Relaxed surfaces of TaTe4Cu3 (P3m1)

Miller indices refer to the conventional cell with roughly a = 3.9 Å, c = 14.5 Å. A slab's termination, or an adsorbate's site, needn't be the most stable one. Unless it was free, the lattice is the bulk crystal's, which may come from another functional.

A (0001) slab (3 Cu, 1 Ta and 4 Te atoms), relaxed in r2SCAN+rVV10 with the first 3 atoms held:
8
Lattice="3.8807 0 0 -1.9404 3.3608 0 0 0 26.0319" pbc="T T F"
Te 0 2.241 10.869
Cu 0 2.241 13.382
Te 1.94 1.12 14.631
Te 1.94 1.12 7.453
Ta 0 0 9.165
Cu 0 0 16.059
Cu 1.94 1.12 17.318
Te 0 0 18.574
